Relaxed structures: Ag9In4 with Al on 6 of 16 In sites

The cell and atoms relaxed within their starting symmetry. The learned potential PET-MAD chose the sites of any additives.

The crystal (Ag36Al6In10), relaxed in r2SCAN:
{"group": "Cm", "cell": {"a": 13.788, "b": 13.862, "c": 9.799, "beta": 90.45}, "sites": [["Ag", "2a", 0.0124, 0, 0.3626], ["Ag", "2a", 0.1218, 0, 0.1227], ["Ag", "2a", 0.1625, 0.5, 0.3345], ["Ag", "2a", 0.1715, 0, 0.8274], ["Ag", "2a", 0.188, 0, 0.5329], ["Ag", "2a", 0.2975, 0.5, 0.5493], ["Ag", "2a", 0.3217, 0, 0.3234], ["Ag", "2a", 0.3323, 0.5, 0.8337], ["Ag", "2a", 0.3992, 0.5, 0.1101], ["Ag", "2a", 0.4963, 0.5, 0.6418], ["Ag", "2a", 0.4975, 0, 0.8478], ["Ag", "2a", 0.4998, 0, 0.1515], ["Ag", "4b", 0.0042, 0.1063, 0.898], ["Ag", "4b", 0.0045, 0.1699, 0.1731], ["Ag", "4b", 0.0054, 0.1951, 0.4552], ["Ag", "4b", 0.1355, 0.3227, 0.2005], ["Ag", "4b", 0.1729, 0.3719, 0.8016], ["Ag", "4b", 0.1732, 0.3238, 0.4969], ["Ag", "4b", 0.1847, 0.1783, 0.0085], ["Ag", "4b", 0.3193, 0.173, 0.494], ["Ag", "4b", 0.3214, 0.3217, 0.9976], ["Ag", "4b", 0.3246, 0.1351, 0.8019], ["Ag", "4b", 0.3613, 0.1771, 0.1971], ["Ag", "4b", 0.4974, 0.1642, 0.6616], ["Al", "2a", 0.1007, 0.5, 0.6024], ["Al", "2a", 0.3875, 0, 0.602], ["Al", "4b", 0.1729, 0.1402, 0.3127], ["Al", "4b", 0.495, 0.1063, 0.3897], ["In", "2a", 0.1901, 0.5, 0.04], ["In", "2a", 0.3176, 0, 0.0286], ["In", "4b", 0.0008, 0.312, 0.9647], ["In", "4b", 0.1355, 0.1756, 0.6899], ["In", "4b", 0.3288, 0.3673, 0.3162], ["In", "4b", 0.3642, 0.326, 0.6856]]}
